Relaxed structures from a DFT study of MoSi2 (I4/mmm); C11b structure, in compression along [100]

They can include metastable forms, forms that only their symmetry keeps from distorting, and reference structures, such as a clean host or a free molecule. Many lattices were held, and may come from another functional.

The crystal (MoSi2), relaxed in r2SCAN with its compressive strain held at 0.8% and its other strains free:
{"group": "Immm", "cell": {"a": 3.176, "b": 3.208, "c": 7.826}, "sites": [["Mo", "2a", 0, 0, 0], ["Si", "4i", 0, 0, 0.3352]]}

The crystal (MoSi2), relaxed in r2SCAN with its compressive strain held at 2% and its other strains free:
{"group": "Immm", "cell": {"a": 3.138, "b": 3.218, "c": 7.839}, "sites": [["Mo", "2a", 0, 0, 0], ["Si", "4i", 0, 0, 0.3352]]}

The crystal (MoSi2), relaxed in r2SCAN with its compressive strain held at 4% and its other strains free:
{"group": "Immm", "cell": {"a": 3.074, "b": 3.236, "c": 7.863}, "sites": [["Mo", "2a", 0, 0, 0], ["Si", "4i", 0, 0, 0.335]]}

The crystal (MoSi2), relaxed in r2SCAN with its compressive strain held at 6% and its other strains free:
{"group": "Immm", "cell": {"a": 3.01, "b": 3.253, "c": 7.891}, "sites": [["Mo", "2a", 0, 0, 0], ["Si", "4i", 0, 0, 0.3349]]}

The crystal (MoSi2), relaxed in r2SCAN with its compressive strain held at 8% and its other strains free:
{"group": "Immm", "cell": {"a": 2.946, "b": 3.272, "c": 7.919}, "sites": [["Mo", "2a", 0, 0, 0], ["Si", "4i", 0, 0, 0.3346]]}

The crystal (MoSi2), relaxed in r2SCAN with its compressive strain held at 10% and its other strains free:
{"group": "Immm", "cell": {"a": 2.882, "b": 3.299, "c": 7.953}, "sites": [["Mo", "2a", 0, 0, 0], ["Si", "4i", 0, 0, 0.3344]]}

The crystal (MoSi2), relaxed in r2SCAN with its compressive strain held at 12% and its other strains free:
{"group": "Immm", "cell": {"a": 2.818, "b": 3.328, "c": 8.003}, "sites": [["Mo", "2a", 0, 0, 0], ["Si", "4i", 0, 0, 0.3341]]}

The crystal (MoSi2), relaxed in r2SCAN with its compressive strain held at 14% and its other strains free:
{"group": "Immm", "cell": {"a": 2.754, "b": 3.364, "c": 8.061}, "sites": [["Mo", "2a", 0, 0, 0], ["Si", "4i", 0, 0, 0.334]]}

The crystal (MoSi2), relaxed in r2SCAN with its compressive strain held at 16% and its other strains free:
{"group": "Immm", "cell": {"a": 2.69, "b": 3.423, "c": 8.131}, "sites": [["Mo", "2a", 0, 0, 0], ["Si", "4i", 0, 0, 0.3339]]}

The crystal (MoSi2), relaxed in r2SCAN with its compressive strain held at 18% and its other strains free:
{"group": "Immm", "cell": {"a": 2.626, "b": 3.841, "c": 7.928}, "sites": [["Mo", "2a", 0, 0, 0], ["Si", "4i", 0, 0, 0.3389]]}

The crystal (MoSi2), relaxed in r2SCAN with its compressive strain held at 17% and its other strains free:
{"group": "Immm", "cell": {"a": 2.658, "b": 3.777, "c": 7.934}, "sites": [["Mo", "2a", 0, 0, 0], ["Si", "4i", 0, 0, 0.3384]]}

The crystal (MoSi2), relaxed in r2SCAN with its compressive strain held at 16.5% and its other strains free:
{"group": "Immm", "cell": {"a": 2.674, "b": 3.74, "c": 7.932}, "sites": [["Mo", "2a", 0, 0, 0], ["Si", "4i", 0, 0, 0.3385]]}

The crystal (MoSi2), relaxed in r2SCAN with its compressive strain held at 16.25% and its other strains free:
{"group": "Immm", "cell": {"a": 2.682, "b": 3.692, "c": 7.949}, "sites": [["Mo", "2a", 0, 0, 0], ["Si", "4i", 0, 0, 0.3381]]}

The crystal (MoSi2), relaxed in r2SCAN with its compressive strain held at 15.12% and its other strains free:
{"group": "Immm", "cell": {"a": 2.718, "b": 3.396, "c": 8.101}, "sites": [["Mo", "2a", 0, 0, 0], ["Si", "4i", 0, 0, 0.334]]}

The crystal (MoSi2), relaxed in PBEsol with its compressive strain held at 0.8% and its other strains free:
{"group": "Immm", "cell": {"a": 3.166, "b": 3.198, "c": 7.832}, "sites": [["Mo", "2a", 0, 0, 0], ["Si", "4i", 0, 0, 0.335]]}

The crystal (MoSi2), relaxed in PBEsol with its compressive strain held at 2% and its other strains free:
{"group": "Immm", "cell": {"a": 3.128, "b": 3.209, "c": 7.846}, "sites": [["Mo", "2a", 0, 0, 0], ["Si", "4i", 0, 0, 0.335]]}

The crystal (MoSi2), relaxed in PBEsol with its compressive strain held at 4% and its other strains free:
{"group": "Immm", "cell": {"a": 3.064, "b": 3.228, "c": 7.871}, "sites": [["Mo", "2a", 0, 0, 0], ["Si", "4i", 0, 0, 0.3349]]}

The crystal (MoSi2), relaxed in PBEsol with its compressive strain held at 6% and its other strains free:
{"group": "Immm", "cell": {"a": 3.0, "b": 3.247, "c": 7.898}, "sites": [["Mo", "2a", 0, 0, 0], ["Si", "4i", 0, 0, 0.3348]]}

The crystal (MoSi2), relaxed in PBEsol with its compressive strain held at 8% and its other strains free:
{"group": "Immm", "cell": {"a": 2.936, "b": 3.271, "c": 7.93}, "sites": [["Mo", "2a", 0, 0, 0], ["Si", "4i", 0, 0, 0.3346]]}

The crystal (MoSi2), relaxed in PBEsol with its compressive strain held at 10% and its other strains free:
{"group": "Immm", "cell": {"a": 2.873, "b": 3.298, "c": 7.969}, "sites": [["Mo", "2a", 0, 0, 0], ["Si", "4i", 0, 0, 0.3343]]}

The crystal (MoSi2), relaxed in PBEsol with its compressive strain held at 12% and its other strains free:
{"group": "Immm", "cell": {"a": 2.809, "b": 3.33, "c": 8.023}, "sites": [["Mo", "2a", 0, 0, 0], ["Si", "4i", 0, 0, 0.3342]]}

The crystal (MoSi2), relaxed in PBEsol with its compressive strain held at 14% and its other strains free:
{"group": "Immm", "cell": {"a": 2.745, "b": 3.367, "c": 8.086}, "sites": [["Mo", "2a", 0, 0, 0], ["Si", "4i", 0, 0, 0.3342]]}

The crystal (MoSi2), relaxed in PBEsol with its compressive strain held at 16% and its other strains free:
{"group": "Immm", "cell": {"a": 2.681, "b": 3.696, "c": 7.946}, "sites": [["Mo", "2a", 0, 0, 0], ["Si", "4i", 0, 0, 0.3383]]}

The crystal (MoSi2), relaxed in PBEsol with its compressive strain held at 15.5% and its other strains free:
{"group": "Immm", "cell": {"a": 2.697, "b": 3.42, "c": 8.136}, "sites": [["Mo", "2a", 0, 0, 0], ["Si", "4i", 0, 0, 0.3344]]}

The crystal (MoSi2), relaxed in PBEsol with its compressive strain held at 15% and its other strains free:
{"group": "Immm", "cell": {"a": 2.713, "b": 3.401, "c": 8.119}, "sites": [["Mo", "2a", 0, 0, 0], ["Si", "4i", 0, 0, 0.3344]]}

The crystal (MoSi2), relaxed in PBEsol with its compressive strain held at 14.68% and its other strains free:
{"group": "Immm", "cell": {"a": 2.723, "b": 3.39, "c": 8.11}, "sites": [["Mo", "2a", 0, 0, 0], ["Si", "4i", 0, 0, 0.3343]]}

The crystal (MoSi2), relaxed in RPBE with its compressive strain held at 0.8% and its other strains free:
{"group": "Immm", "cell": {"a": 3.204, "b": 3.236, "c": 7.908}, "sites": [["Mo", "2a", 0, 0, 0], ["Si", "4i", 0, 0, 0.335]]}

The crystal (MoSi2), relaxed in RPBE with its compressive strain held at 2% and its other strains free:
{"group": "Immm", "cell": {"a": 3.165, "b": 3.246, "c": 7.921}, "sites": [["Mo", "2a", 0, 0, 0], ["Si", "4i", 0, 0, 0.3349]]}

The crystal (MoSi2), relaxed in RPBE with its compressive strain held at 4% and its other strains free:
{"group": "Immm", "cell": {"a": 3.1, "b": 3.264, "c": 7.945}, "sites": [["Mo", "2a", 0, 0, 0], ["Si", "4i", 0, 0, 0.3348]]}

The crystal (MoSi2), relaxed in RPBE with its compressive strain held at 6% and its other strains free:
{"group": "Immm", "cell": {"a": 3.036, "b": 3.283, "c": 7.973}, "sites": [["Mo", "2a", 0, 0, 0], ["Si", "4i", 0, 0, 0.3347]]}

The crystal (MoSi2), relaxed in RPBE with its compressive strain held at 8% and its other strains free:
{"group": "Immm", "cell": {"a": 2.971, "b": 3.306, "c": 8.006}, "sites": [["Mo", "2a", 0, 0, 0], ["Si", "4i", 0, 0, 0.3345]]}

The crystal (MoSi2), relaxed in RPBE with its compressive strain held at 10% and its other strains free:
{"group": "Immm", "cell": {"a": 2.907, "b": 3.332, "c": 8.045}, "sites": [["Mo", "2a", 0, 0, 0], ["Si", "4i", 0, 0, 0.3343]]}

The crystal (MoSi2), relaxed in RPBE with its compressive strain held at 12% and its other strains free:
{"group": "Immm", "cell": {"a": 2.842, "b": 3.365, "c": 8.101}, "sites": [["Mo", "2a", 0, 0, 0], ["Si", "4i", 0, 0, 0.3341]]}

The crystal (MoSi2), relaxed in RPBE with its compressive strain held at 14% and its other strains free:
{"group": "Immm", "cell": {"a": 2.777, "b": 3.401, "c": 8.167}, "sites": [["Mo", "2a", 0, 0, 0], ["Si", "4i", 0, 0, 0.3341]]}

The crystal (MoSi2), relaxed in RPBE with its compressive strain held at 16% and its other strains free:
{"group": "Immm", "cell": {"a": 2.713, "b": 3.755, "c": 8.023}, "sites": [["Mo", "2a", 0, 0, 0], ["Si", "4i", 0, 0, 0.3386]]}

The crystal (MoSi2), relaxed in RPBE with its compressive strain held at 15.5% and its other strains free:
{"group": "Immm", "cell": {"a": 2.729, "b": 3.445, "c": 8.224}, "sites": [["Mo", "2a", 0, 0, 0], ["Si", "4i", 0, 0, 0.3343]]}

The crystal (MoSi2), relaxed in RPBE with its compressive strain held at 15% and its other strains free:
{"group": "Immm", "cell": {"a": 2.745, "b": 3.433, "c": 8.203}, "sites": [["Mo", "2a", 0, 0, 0], ["Si", "4i", 0, 0, 0.3343]]}
